Relaxed point defects in Ga4SnSb2Te (I-42m)

Each is one defect in a periodic cell, named by the atoms that it adds and removes. Nearby atoms may have rearranged, and its site needn't be the most stable one. Unless it was free, the lattice is the bulk crystal's, which may come from another functional.

One Ga vacancy (Ga31Sb16Sn8Te8), relaxed in r2SCAN+rVV10:
63
Lattice="-12.2619 0 0 0 -12.2619 0 18.3929 18.3929 12.3203" pbc="T T T"
Te -9.288 -9.288 0.022
Te -3.09 -9.179 0.013
Te -9.179 -3.09 0.013
Te -3.012 -3.012 0.032
Sn 0.18 0.18 0.358
Ga -7.664 -7.664 1.461
Ga -1.447 -7.664 1.603
Ga 1.455 -4.676 1.557
Ga -4.636 -4.636 1.557
Ga -7.664 -1.447 1.603
Ga -4.676 1.455 1.557
Ga -1.447 -1.447 1.694
Sb 2.773 0.062 2.797
Sb 0.062 2.773 2.797
Sb 3.046 -6.19 3.045
Sb -6.19 3.046 3.045
Sb -3.07 -6.157 3.083
Sb -6.157 -3.07 3.083
Sb 0.004 -3.116 3.144
Sb -3.116 0.004 3.144
Ga 4.38 1.526 4.445
Ga 1.526 4.38 4.445
Ga 1.645 -1.56 4.546
Ga -1.56 1.645 4.546
Ga -1.601 -4.594 4.644
Ga 4.515 -4.584 4.579
Ga -4.594 -1.601 4.644
Ga -4.584 4.515 4.579
Sn 3.078 -3.062 6.146
Te 0 0 6.135
Te 6.065 0.035 6.141
Sn 3.045 3.045 6.113
Sn -3.062 3.078 6.146
Te 0.035 6.065 6.141
Te 6.128 6.128 6.161
Sn 9.185 9.185 6.174
Ga 1.58 1.58 7.697
Ga 7.707 1.633 7.726
Ga 4.536 4.536 7.712
Ga 10.673 4.55 7.724
Ga 1.633 7.707 7.726
Ga 7.716 7.716 7.749
Ga 4.55 10.673 7.724
Ga 10.683 10.683 7.695
Sb 12.288 3.082 9.242
Sb 12.276 9.199 9.215
Sb 3.082 12.288 9.242
Sb 9.199 12.276 9.215
Sb 6.15 3.156 9.315
Sb 3.156 6.15 9.315
Sb 9.225 6.159 9.274
Sb 6.159 9.225 9.274
Ga 13.744 10.795 10.734
Ga 10.795 13.744 10.734
Ga 13.758 4.683 10.782
Ga 10.776 7.698 10.794
Ga 7.698 10.776 10.794
Ga 4.683 13.758 10.782
Ga 7.657 4.772 10.906
Ga 4.772 7.657 10.906
Sn 12.22 6.129 12.318
Sn 6.129 12.22 12.318
Sn 12.266 12.266 12.314

One interstitial H atom (Ga24HSb12Sn6Te6, charge +1), loosely relaxed in r2SCAN+rVV10:
49
Lattice="3.0655 -9.1964 -6.1602 3.0655 9.1964 -6.1602 9.1964 -3.0655 6.1602" pbc="T T T"
Sb 6.113 -3.074 -9.284
Ga 7.651 -1.526 -7.806
Ga 4.533 1.607 -7.765
Ga 4.527 -4.531 -7.739
H 10.074 -3.861 -6.973
Te 6.113 -6.131 -6.2
Te 6.093 0.012 -6.208
Sn 8.969 -2.836 -5.979
Ga 7.71 1.565 -4.662
Ga 4.527 4.569 -4.66
Ga 4.538 -7.722 -4.627
Ga 7.649 -4.598 -4.577
Ga 13.853 -4.522 -4.628
Ga 4.526 -1.58 -4.619
Ga 10.717 -1.511 -4.575
Sb 6.072 3.015 -3.163
Sb 6.142 -9.19 -3.124
Sb 3.068 -6.129 -3.124
Sb 9.203 -6.124 -3.097
Sb 6.106 -3.053 -3.091
Sb 12.26 -3.061 -3.116
Sb 3.064 0.018 -3.111
Sb 9.186 0.034 -3.083
Ga 7.864 4.393 -1.861
Ga 10.802 -10.776 -1.559
Ga 7.599 -7.602 -1.586
Ga 4.637 -4.657 -1.581
Ga 10.789 -4.638 -1.578
Ga 1.475 -1.475 -1.607
Ga 7.613 -1.482 -1.58
Ga 4.644 1.46 -1.551
Ga 10.81 1.485 -1.586
Te 9.191 -9.185 -0.04
Sn 6.124 -6.127 -0.036
Sn 12.257 -6.12 -0.025
Te 3.047 -3.066 -0.049
Te 9.207 -3.056 -0.046
Sn 0.016 -0.008 -0.034
Sn 6.135 -0.016 -0.022
Sn 12.259 -0.009 -0.035
Te 9.22 3.036 -0.005
Ga 10.785 -7.61 1.527
Ga 7.641 -4.656 1.489
Ga 4.617 -1.493 1.504
Ga 10.773 -1.468 1.538
Ga 7.582 1.467 1.548
Sb 9.202 -6.126 3.034
Sb 6.195 -3.024 2.987
Sb 9.191 0.01 3.053

One interstitial H atom (Ga24HSb12Sn6Te6, charge -1), loosely relaxed in r2SCAN+rVV10:
49
Lattice="3.0655 -9.1964 -6.1602 3.0655 9.1964 -6.1602 9.1964 -3.0655 6.1602" pbc="T T T"
Sb 6.15 -2.975 -9.303
Sb 6.16 3.03 -9.223
Ga 4.174 -4.171 -8.032
Ga 7.738 -1.585 -7.707
Ga 4.548 1.595 -7.688
Te 6.089 -6.063 -6.214
Te 12.263 -0.005 -6.153
Te 6.119 6.116 -6.163
Sn 9.199 -3.074 -6.142
Te 6.13 -0.012 -6.145
Sn 9.203 3.066 -6.126
Sn 3.074 -3.07 -5.963
Ga 13.9 -4.445 -4.678
Ga 4.616 -7.685 -4.644
Ga 7.701 -4.6 -4.634
Ga 10.653 -1.572 -4.583
Ga 7.703 1.587 -4.573
Ga 4.522 4.539 -4.588
Ga 4.599 -1.574 -4.514
Sb 6.137 -9.19 -3.076
Sb 9.181 -6.208 -3.139
Sb 6.183 -3.092 -3.061
Sb 12.315 -3.02 -3.125
Sb 3.075 0.026 -3.087
Sb 6.107 3.066 -3.059
Sb 12.228 3.072 -3.067
Sb 9.194 6.127 -3.079
Sb 9.171 -0.007 -3.044
H 12.286 -6.132 -2.797
Ga 11.203 -5.073 -1.908
Ga 10.793 -10.766 -1.588
Ga 1.501 -1.482 -1.589
Ga 7.605 -7.607 -1.539
Ga 4.667 -4.662 -1.546
Ga 7.648 -1.553 -1.478
Ga 4.596 1.514 -1.497
Ga 10.762 1.489 -1.528
Ga 7.61 4.652 -1.55
Sn 6.089 -0.047 -0.065
Sn 0.064 0.056 -0.068
Te 9.246 -3.144 -0.044
Sn 12.236 -0.01 0.02
Te 9.184 3.082 0.017
Ga 7.633 -4.6 1.537
Ga 10.727 -1.541 1.517
Ga 7.548 1.413 1.476
Ga 10.749 -7.652 1.641
Ga 4.645 -1.485 1.562
Sb 9.151 -0.015 2.99

One interstitial P atom (Ga24PSb12Sn6Te6, charge -3), loosely relaxed in r2SCAN+rVV10:
49
Lattice="3.0655 -9.1964 -6.1602 3.0655 9.1964 -6.1602 9.1964 -3.0655 6.1602" pbc="T T T"
Sb 6.059 3.041 -9.188
Sb 6.632 -3.055 -8.73
Ga 4.349 -4.515 -8.111
Ga 8.111 -1.331 -7.48
Ga 4.346 1.943 -7.312
Te 6.041 -6.154 -6.203
Te 6.141 0.044 -6.195
Sn 9.358 -3.132 -6.121
Te 12.248 -0.034 -6.148
Sn 15.179 -3.38 -5.925
Ga 7.737 -4.62 -4.677
Ga 4.583 -1.646 -4.664
Ga 4.441 -7.747 -4.642
Ga 7.752 1.509 -4.65
Ga 4.525 4.773 -4.606
Ga 10.909 -1.788 -4.537
Ga 14.054 -4.832 -4.034
Sb 5.943 2.931 -3.347
Sb 9.238 -0.153 -3.227
Sb 8.984 6.143 -3.238
Sb 6.221 -9.048 -3.139
Sb 9.32 -6.093 -3.126
Sb 6.185 -3.091 -3.123
Sb 3.059 -0.089 -3.092
Sb 12.498 -2.996 -2.834
Ga 7.269 4.633 -1.932
Ga 10.56 1.575 -1.779
Ga 7.709 -7.5 -1.595
Ga 4.658 -4.66 -1.62
Ga 10.828 -4.588 -1.553
Ga 1.365 -1.508 -1.573
Ga 7.618 -1.45 -1.587
Ga 4.608 1.48 -1.563
Ga 10.481 -11.263 -1.305
Te 9.182 3.465 -0.688
Sn 12.312 -6.18 -0.113
Te 3.123 -2.978 -0.07
Sn 6.14 -6.124 -0.025
Te 9.193 -3.035 -0.009
Sn 6.329 0.225 -0.045
Sn 11.733 0.536 0.334
Ga 4.747 -1.248 1.423
Ga 10.864 -7.625 1.501
Ga 7.575 -4.618 1.545
Ga 10.683 -1.479 1.717
Ga 7.87 1.337 1.805
P 10.045 2.204 1.917
Sb 9.195 -6.173 2.956
Sb 8.965 -0.513 3.455

One interstitial P atom (Ga24PSb12Sn6Te6, charge -1), loosely relaxed in r2SCAN+rVV10:
49
Lattice="3.0655 -9.1964 -6.1602 3.0655 9.1964 -6.1602 9.1964 -3.0655 6.1602" pbc="T T T"
Sb 6.072 -3.213 -9.471
Ga 7.705 -1.658 -8.196
Ga 4.252 1.629 -8.053
Ga 4.544 -4.483 -7.719
Te 6.457 0.474 -7.23
Sn 3.202 -2.852 -6.176
Sn 8.907 -2.786 -6.158
Te 6.121 6.105 -6.177
Te 6.114 -6.061 -6.145
Sn 3.145 2.956 -6.123
Sn 9.004 2.809 -6
P 6.718 -0.587 -5.038
Ga 13.798 -4.57 -4.682
Ga 10.578 -1.426 -4.713
Ga 4.534 -7.688 -4.643
Ga 4.668 4.41 -4.642
Ga 7.659 -4.448 -4.535
Ga 4.653 -1.5 -4.433
Ga 7.668 1.394 -4.177
Sb 6.253 -9.226 -3.322
Sb 12.068 -3.116 -3.321
Sb 2.973 -6.058 -3.223
Sb 9.132 -6.111 -3.06
Sb 9.164 6.101 -3.073
Sb 3.046 0.036 -3.011
Sb 6.037 -3.181 -2.88
Sb 6.164 3.139 -2.913
Sb 9.397 -0.011 -2.827
Ga 10.762 -10.78 -1.596
Ga 7.489 -7.636 -1.571
Ga 10.758 -4.618 -1.577
Ga 7.676 -1.552 -1.529
Ga 1.454 -1.471 -1.545
Ga 4.628 1.526 -1.501
Ga 4.565 -4.849 -1.444
Ga 10.93 1.521 -1.373
Ga 7.502 4.846 -1.38
Te 9.221 -9.118 -0.062
Sn 6.209 0.018 -0.072
Sn 12.237 -12.242 -0.014
Te 9.144 3.091 -0.043
Te 9.165 -3.13 0.085
Ga 10.828 -7.434 1.435
Ga 4.783 -1.529 1.427
Ga 7.499 -4.771 1.563
Ga 10.755 -1.487 1.6
Ga 7.578 1.513 1.577
Sb 9.202 -6.134 3.08
Sb 9.18 0.045 3.092

One interstitial P atom (Ga24PSb12Sn6Te6, charge +1), loosely relaxed in r2SCAN+rVV10:
49
Lattice="3.0655 -9.1964 -6.1602 3.0655 9.1964 -6.1602 9.1964 -3.0655 6.1602" pbc="T T T"
Sn 6.155 -0.055 -12.218
Sb 6.101 -3.153 -9.232
Sb 9.153 -0.045 -9.198
Sb 6.127 3.067 -9.191
Ga 7.643 -1.642 -7.687
Ga 4.487 1.587 -7.707
Ga 4.688 -4.613 -7.501
Sn 9.223 -3.07 -6.188
Te 6.115 0.023 -6.177
Sn 3.134 -3.055 -6.106
Te 12.261 -0.029 -6.06
Te 6.268 -6.214 -6.023
Ga 4.566 4.615 -4.691
Ga 7.907 -4.64 -4.578
Ga 4.602 -1.573 -4.567
Ga 10.658 -1.618 -4.58
Ga 7.715 1.61 -4.639
Ga 4.539 -7.712 -4.534
Ga 13.811 -4.602 -4.542
P 11.613 -6.971 -3.209
Sb 6.099 3.102 -3.186
Sb 6.225 -3.119 -3.116
Sb 12.217 -3.101 -3.055
Sb 3.043 0.045 -3.125
Sb 9.186 0.012 -3.139
Sb 9.212 -6.2 -2.769
Ga 7.529 4.797 -1.782
Ga 4.643 1.528 -1.651
Ga 10.835 1.51 -1.726
Ga 4.686 -4.629 -1.568
Ga 7.64 -1.482 -1.612
Ga 1.488 -1.429 -1.556
Ga 10.653 -10.939 -1.377
Ga 7.528 -7.751 -1.424
Ga 10.781 -4.564 -1.358
Te 9.329 3.33 -0.425
Sn 6.103 0.012 -0.158
Sn 6.149 -6.081 0.015
Te 3.13 -2.981 -0.04
Sn 12.232 0.095 -0.048
Te 9.189 -2.924 0.067
Ga 7.755 1.676 0.878
Ga 7.652 -4.604 1.545
Ga 4.667 -1.346 1.538
Ga 10.848 -7.605 1.576
Ga 10.764 -1.328 1.583
Sb 9.273 -6.073 3.014
Sb 6.131 -2.975 2.966
Sb 9.253 -0.16 3.476

One interstitial P atom (Ga24PSb12Sn6Te6, charge -2, atomic moments summing to 0.5 μB), loosely relaxed in r2SCAN+rVV10:
49
Lattice="3.0655 -9.1964 -6.1602 3.0655 9.1964 -6.1602 9.1964 -3.0655 6.1602" pbc="T T T"
Sb 6.062 3.124 -9.178
Sb 6.476 -3.081 -8.745
Ga 4.417 -4.674 -7.776
Ga 7.915 -1.293 -7.462
Ga 4.387 1.884 -7.49
Te 6.136 -6.234 -6.15
Sn 3.137 -3.151 -6.109
Sn 9.255 -3.052 -6.122
Te 12.251 -0.001 -6.134
Te 6.048 0.127 -6.128
Sn 3.049 9.012 -6.041
Ga 4.455 -7.703 -4.579
Ga 7.669 -4.531 -4.647
Ga 10.78 -1.651 -4.554
Ga 4.532 -1.572 -4.582
Ga 7.711 1.592 -4.585
Ga 4.389 4.729 -4.607
Ga 14.105 -4.601 -4.192
P 12.961 -6.613 -3.812
Sb 5.907 3.006 -3.289
Sb 9.217 -6.104 -3.18
Sb 9.019 6.147 -3.15
Sb 6.161 -9.051 -3.068
Sb 6.13 -3.053 -3.074
Sb 9.149 -0.089 -3.141
Sb 3.012 -0.007 -3.089
Sb 12.155 3.087 -3.105
Sb 12.443 -2.897 -2.962
Ga 11.522 -5.251 -2.23
Ga 7.252 4.684 -1.863
Ga 10.512 1.592 -1.653
Ga 1.438 -1.514 -1.584
Ga 4.676 1.407 -1.563
Ga 7.688 -7.5 -1.542
Ga 4.659 -4.644 -1.542
Ga 7.691 -1.596 -1.487
Ga 10.585 -11.105 -1.371
Te 8.955 3.336 -0.468
Sn 6.154 -6.1 0.038
Te 9.306 -3.18 -0.047
Te 3.069 -3.013 0.001
Sn 6.296 0.045 -0.035
Sn 11.924 0.28 0.129
Ga 7.602 -4.517 1.532
Ga 4.672 -1.302 1.517
Ga 10.738 -7.556 1.594
Ga 10.615 -1.492 1.607
Ga 7.776 1.525 1.557
Sb 8.952 -0.328 3.279

One interstitial P atom (Ga24PSb12Sn6Te6, atomic moments summing to 0.5 μB), loosely relaxed in r2SCAN+rVV10:
49
Lattice="3.0655 -9.1964 -6.1602 3.0655 9.1964 -6.1602 9.1964 -3.0655 6.1602" pbc="T T T"
Sn 6.145 -0.095 -12.178
Sb 6.111 -3.153 -9.196
Sb 9.173 -0.005 -9.199
Sb 6.133 3.081 -9.214
Ga 7.666 -1.607 -7.705
Ga 4.492 1.607 -7.727
Ga 4.716 -4.643 -7.482
Sn 9.2 -3.048 -6.181
Te 6.111 0.041 -6.183
Sn 3.128 -3.061 -6.146
Te 12.28 0.018 -6.121
Te 6.304 -6.213 -6.006
Ga 4.55 4.611 -4.669
Ga 4.553 -7.705 -4.557
Ga 10.681 -1.58 -4.626
Ga 4.552 -1.538 -4.59
Ga 7.721 1.625 -4.646
Ga 13.808 -4.637 -4.513
Ga 7.805 -4.519 -4.541
Sb 6.094 3.094 -3.173
P 11.701 -7.179 -3.059
Sb 12.23 -3.073 -3.082
Sb 6.138 -3.035 -3.121
Sb 3.033 0.042 -3.125
Sb 9.193 0.021 -3.143
Sb 9.212 -6.175 -3.003
Ga 7.517 4.786 -1.751
Ga 10.785 1.544 -1.682
Ga 4.681 -4.615 -1.569
Ga 7.641 -1.478 -1.608
Ga 4.653 1.495 -1.634
Ga 7.591 -7.641 -1.513
Ga 10.788 -4.646 -1.495
Ga 1.479 -1.429 -1.55
Ga 10.676 -10.971 -1.356
Te 9.245 3.304 -0.325
Sn 6.137 0.018 -0.128
Sn 12.227 0.103 -0.056
Sn 6.161 -6.078 -0.005
Te 3.116 -2.989 -0.022
Te 9.214 -2.979 0.003
Ga 7.659 1.696 1.07
Ga 7.644 -4.587 1.534
Ga 10.785 -1.382 1.542
Ga 4.669 -1.34 1.538
Ga 10.84 -7.579 1.569
Sb 9.244 -6.067 3.026
Sb 6.122 -2.98 2.986
Sb 9.405 -0.332 3.531

One interstitial Mg atom (Ga64MgSb32Sn16Te16, charge +2), relaxed in r2SCAN+rVV10:
129
Lattice="12.2619 12.2619 0 -12.2619 12.2619 0 0 12.2619 12.3203" pbc="T T T"
Sn -6.122 6.139 -0.001
Sn 6.094 6.134 0.002
Te -3.065 9.187 0.001
Te 9.197 9.223 0.001
Sn 0.001 12.256 0.004
Sn 6.129 12.282 0.007
Te -9.199 15.329 0.008
Ga -1.484 4.655 1.547
Ga 4.63 10.799 1.534
Ga 1.496 13.725 1.537
Ga 4.661 16.926 1.546
Ga -4.652 7.608 1.556
Ga 1.466 7.602 1.553
Ga -7.606 10.782 1.56
Ga -1.482 10.777 1.551
Ga -10.787 13.74 1.567
Ga -4.676 13.712 1.583
Ga 7.612 13.755 1.554
Ga -7.618 16.891 1.587
Ga -1.382 16.865 1.646
Ga -4.735 19.935 1.644
Ga 1.487 19.902 1.58
Ga -1.453 23.087 1.584
Sb -0.01 3.068 3.069
Sb -3.065 6.135 3.068
Sb 3.053 6.132 3.078
Sb -6.128 9.196 3.072
Sb 0.003 9.2 3.07
Sb 6.069 9.244 3.137
Sb -9.195 12.264 3.076
Sb -3.063 12.254 3.084
Sb 3.066 12.269 3.088
Sb 9.189 12.282 3.084
Sb -6.134 15.314 3.094
Sb 0.057 15.283 3.135
Sb 6.132 15.341 3.069
Sb -3.065 18.397 3.122
Sb 3.072 18.403 3.07
Sb 0.006 21.479 3.088
Ga -1.584 7.713 4.582
Ga -4.552 10.666 4.596
Ga 1.582 10.672 4.592
Ga -7.727 13.834 4.619
Ga -1.612 13.839 4.623
Ga 4.555 13.861 4.595
Ga -10.681 16.787 4.588
Ga -4.566 16.778 4.627
Ga 1.614 16.833 4.618
Ga 7.717 16.817 4.583
Ga -7.746 19.955 4.631
Ga -1.557 20.009 4.631
Ga 4.543 19.994 4.597
Ga 1.604 22.944 4.612
Ga -4.521 22.95 4.616
Ga -1.58 26.119 4.607
Te 0.005 6.125 6.147
Sn -3.056 9.194 6.137
Sn 9.186 15.342 6.142
Te 6.125 18.39 6.148
Sn 3.066 9.222 6.162
Te 0.004 12.259 6.154
Te 6.128 12.259 6.156
Sn -9.196 15.336 6.156
Sn -3.056 15.341 6.181
Sn 3.066 15.323 6.154
Te -6.136 18.387 6.171
Te 0.006 18.391 6.171
Sn -3.074 21.458 6.175
Sn 3.065 21.457 6.164
Te -0.003 24.514 6.159
Te 6.135 24.513 6.162
Ga -1.611 10.69 7.695
Ga -4.555 13.857 7.716
Ga 1.581 13.859 7.715
Ga -7.72 16.791 7.726
Ga -1.587 16.819 7.737
Ga 4.515 16.83 7.696
Ga -10.646 19.952 7.69
Ga -4.544 19.975 7.731
Ga 1.584 19.995 7.729
Ga 7.691 20.01 7.687
Ga -7.709 22.936 7.727
Ga -1.582 22.928 7.72
Ga 4.527 22.946 7.713
Ga -4.522 26.097 7.695
Ga 1.6 26.1 7.7
Ga -1.563 29.042 7.694
Sb 0.062 9.248 9.175
Sb -3.057 12.281 9.233
Sb 3.067 12.271 9.228
Sb -6.128 15.334 9.247
Sb 0.005 15.34 9.241
Sb 6.07 15.28 9.181
Sb -9.183 18.396 9.246
Sb 3.059 18.4 9.249
Sb 9.198 18.399 9.199
Sb -6.127 21.464 9.243
Sb -0.007 21.461 9.25
Sb 6.128 21.479 9.232
Sb -3.068 24.515 9.234
Sb 3.064 24.53 9.245
Sb 0.007 27.578 9.225
Sb -3.066 18.4 9.25
Ga 4.648 19.896 10.737
Ga 7.587 23.086 10.738
Ga -1.451 25.972 10.731
Ga -4.747 29.118 10.671
Ga 1.488 29.154 10.738
Ga -1.391 32.206 10.677
Ga -1.475 13.755 10.758
Ga -4.651 16.92 10.768
Ga 1.471 16.921 10.772
Ga -7.593 19.87 10.765
Ga -1.479 19.87 10.765
Ga -4.645 23.036 10.769
Ga 1.477 23.045 10.76
Ga -10.763 23.065 10.78
Ga -7.629 25.988 10.785
Ga 4.656 26.005 10.754
Sn 0.002 12.282 12.311
Te -3.065 15.325 12.313
Sn -0.008 18.397 12.319
Te -9.192 21.45 12.315
Te 3.061 21.445 12.319
Sn -6.13 24.516 12.314
Te -3.063 27.558 12.317
Te 3.068 27.592 12.316
Mg -3.067 30.643 12.311
Sn 0.04 30.664 12.317

One interstitial Li atom (Ga64LiSb32Sn16Te16, charge +1), relaxed in r2SCAN+rVV10:
129
Lattice="12.2619 12.2619 0 -12.2619 12.2619 0 0 12.2619 12.3203" pbc="T T T"
Sn -0.001 0.007 0
Sn -6.13 6.137 0
Sn 0 6.136 0.002
Sn 6.109 6.137 0.008
Te -3.064 9.19 0
Te 3.063 9.188 0.001
Sn -6.129 12.267 0.001
Sn -0.001 12.268 0.003
Sn 6.133 12.269 0.002
Te -9.198 15.321 0.005
Te -3.065 15.315 0.003
Te 9.198 15.319 0
Li -3.079 18.416 0.013
Te -3.064 21.457 0.002
Ga 4.638 10.799 1.546
Ga 1.485 13.736 1.549
Ga -1.478 4.654 1.554
Ga -4.654 7.609 1.557
Ga 1.473 7.609 1.561
Ga -7.608 10.788 1.558
Ga -1.479 10.786 1.553
Ga -10.787 13.736 1.565
Ga -4.665 13.732 1.575
Ga 7.608 13.741 1.558
Ga -7.615 16.904 1.573
Ga -1.419 16.89 1.611
Ga 4.655 16.918 1.553
Ga -4.719 19.915 1.622
Ga 1.48 19.884 1.567
Ga -1.466 23.057 1.57
Sb -0.003 3.069 3.078
Sb -3.065 6.136 3.077
Sb 3.059 6.135 3.083
Sb -6.129 9.202 3.075
Sb -0.002 9.203 3.078
Sb 6.092 9.234 3.12
Sb -9.195 12.266 3.081
Sb -3.063 12.263 3.082
Sb 3.063 12.272 3.086
Sb 9.196 12.272 3.082
Sb -6.136 15.325 3.09
Sb 0.031 15.312 3.112
Sb 6.132 15.333 3.076
Sb -3.069 18.4 3.103
Sb 3.069 18.402 3.074
Sb 0.006 21.469 3.085
Ga -1.587 7.719 4.599
Ga -4.544 10.672 4.599
Ga 1.587 10.673 4.596
Ga -7.723 13.844 4.614
Ga -1.6 13.848 4.613
Ga 4.546 13.858 4.604
Ga -10.674 16.796 4.599
Ga -4.555 16.791 4.613
Ga 1.604 16.824 4.613
Ga 7.721 16.807 4.594
Ga -7.733 19.967 4.622
Ga -1.574 20 4.617
Ga 4.545 19.989 4.601
Ga -4.53 22.949 4.614
Ga 1.597 22.938 4.606
Ga -1.582 26.113 4.607
Sn -3.063 9.2 6.153
Sn 3.065 9.212 6.161
Te 0.002 12.26 6.155
Sn -9.196 15.334 6.162
Sn -3.062 15.337 6.171
Sn 3.066 15.332 6.161
Sn 9.194 15.335 6.153
Te -12.262 18.385 6.154
Te -6.131 18.387 6.166
Te 0.001 18.39 6.166
Te 6.131 18.387 6.154
Sn -3.069 21.465 6.17
Sn 3.066 21.46 6.162
Te -6.132 24.522 6.164
Te 0.001 24.514 6.16
Te 6.133 24.514 6.161
Ga -1.601 10.686 7.707
Ga -4.547 13.852 7.716
Ga 1.585 13.857 7.717
Ga -7.719 16.798 7.724
Ga -1.588 16.809 7.728
Ga 4.529 16.822 7.71
Ga -10.661 19.966 7.7
Ga -4.543 19.982 7.723
Ga 1.588 19.988 7.722
Ga 7.706 19.996 7.706
Ga -7.717 22.936 7.724
Ga -1.586 22.936 7.724
Ga 4.536 22.939 7.716
Ga -4.529 26.108 7.71
Ga 1.593 26.107 7.709
Ga -1.576 29.052 7.71
Sb 0.036 9.231 9.203
Sb -3.065 12.271 9.241
Sb 3.067 12.271 9.236
Sb -6.129 15.33 9.245
Sb 0 15.332 9.246
Sb 6.1 15.308 9.212
Sb -9.191 18.398 9.242
Sb -3.066 18.398 9.247
Sb 3.064 18.401 9.25
Sb 9.198 18.397 9.222
Sb -6.128 21.466 9.244
Sb -0.001 21.464 9.247
Sb 6.127 21.468 9.237
Sb -3.065 24.527 9.245
Sb 3.064 24.527 9.241
Sb 0.007 27.587 9.234
Ga -4.712 29.146 10.714
Ga -1.413 32.172 10.7
Ga -1.476 13.74 10.763
Ga -4.652 16.916 10.768
Ga 1.477 16.917 10.769
Ga -7.602 19.871 10.76
Ga -1.475 19.87 10.764
Ga 4.653 19.883 10.754
Ga -4.65 23.048 10.769
Ga -10.77 23.059 10.775
Ga 1.477 23.05 10.765
Ga 7.599 23.055 10.753
Ga -7.617 25.995 10.774
Ga -1.464 25.997 10.75
Ga 4.656 25.997 10.756
Ga 1.486 29.166 10.752
Te -9.192 21.45 12.318
Te 3.07 27.583 12.316
Sn 0.021 30.661 12.316

One interstitial O atom (Ga24OSb12Sn6Te6, charge -2), loosely relaxed in r2SCAN+rVV10:
49
Lattice="3.0655 -9.1964 -6.1602 3.0655 9.1964 -6.1602 9.1964 -3.0655 6.1602" pbc="T T T"
Sb 6.288 -3.101 -9.225
Ga 4.202 -4.241 -8.119
Ga 7.787 -1.589 -7.678
Ga 4.569 1.667 -7.67
Te 6.017 -6.111 -6.195
Te 6.121 -0.015 -6.162
Sn 9.218 -3.132 -6.149
Sn 3.081 -3.05 -6.103
Sn 9.186 3.085 -6.125
Sn 15.179 -3.276 -5.954
Ga 4.53 -7.768 -4.65
Ga 7.6 -4.569 -4.656
Ga 4.596 4.544 -4.655
Ga 10.681 -1.582 -4.648
Ga 7.707 1.569 -4.589
Ga 4.531 -1.568 -4.532
Ga 10.963 -7.434 -4.353
Ga 13.573 -4.877 -4.355
O 12.255 -6.16 -3.289
Sb 6.134 -9.195 -3.083
Sb 3.109 -6.131 -3.081
Sb 9.048 -6.106 -3.098
Sb 6.17 -3.005 -3.054
Sb 12.306 -2.92 -3.092
Sb 9.178 -0.056 -3.112
Sb 6.074 3.011 -3.106
Sb 3.078 0.027 -3.021
Ga 11.123 -4.983 -1.971
Ga 10.813 1.442 -1.673
Ga 7.558 4.65 -1.675
Ga 4.685 -4.623 -1.569
Ga 10.803 -10.93 -1.456
Ga 7.56 -7.602 -1.536
Ga 1.429 -1.433 -1.508
Ga 7.62 -1.446 -1.415
Ga 4.644 1.493 -1.413
Te 9.2 3.054 -0.253
Te 9.206 -9.182 -0.027
Te 9.245 -3.118 -0.045
Te 3.108 -3.025 -0.017
Sn 12.217 0.028 0.022
Sn 6.316 0.211 0.151
Ga 7.639 -4.594 1.534
Ga 10.756 -1.553 1.541
Ga 4.735 -1.381 1.527
Ga 10.8 -7.616 1.573
Sb 9.221 -6.11 3.048
Sb 6.117 -3.05 3.053
Sb 9.163 -0.178 3.102

One interstitial O atom (Ga24OSb12Sn6Te6), loosely relaxed in r2SCAN+rVV10:
49
Lattice="3.0655 -9.1964 -6.1602 3.0655 9.1964 -6.1602 9.1964 -3.0655 6.1602" pbc="T T T"
Sb 6.086 -3.055 -9.25
Sb 9.18 0.001 -9.233
Ga 4.473 1.623 -7.803
Ga 4.54 -4.554 -7.7
Ga 7.621 -1.527 -7.714
Te 6.137 -6.137 -6.153
Sn 9.089 -3.001 -6.176
Te 6.017 0.052 -6.186
Sn 9.194 3.061 -6.156
Sn 3.064 -3.069 -6.148
Sn 15.309 -3.05 -6.145
Te 6.134 6.073 -6.089
Sn 3.21 2.817 -5.872
Ga 4.541 -7.719 -4.597
Ga 7.758 -4.586 -4.582
Ga 13.814 -4.523 -4.606
Ga 4.57 -1.643 -4.568
Ga 10.651 -1.591 -4.647
Ga 7.648 1.596 -4.648
Ga 4.576 4.527 -4.49
Sb 9.11 -0.017 -3.181
Sb 9.236 -6.181 -3.078
Sb 3.066 -6.117 -3.09
Sb 6.176 -3.101 -3.066
Sb 12.208 -3.064 -3.107
Sb 12.261 3.06 -3.066
Sb 6.156 3.051 -3.016
Sb 3.109 -0.179 -2.919
Ga 10.436 1.709 -1.728
Ga 10.809 -10.759 -1.576
Ga 7.603 -7.611 -1.554
Ga 7.523 4.777 -1.57
Ga 4.656 -4.654 -1.545
Ga 10.775 -4.66 -1.541
Ga 7.612 -1.468 -1.541
Ga 4.663 1.459 -1.514
Ga 1.451 -1.568 -1.43
O 10.786 0.795 -0.196
Te 9.192 -9.202 -0.009
Te 9.209 -3.063 0.017
Sn 6.15 0 0.031
Te 9.041 3.257 -0.009
Ga 7.689 1.468 1.531
Ga 10.767 -7.616 1.556
Ga 7.603 -4.649 1.564
Ga 4.648 -1.472 1.572
Ga 10.841 -1.702 1.744
Sb 6.135 -3.045 3.082
Sb 9.264 -0.023 3.053
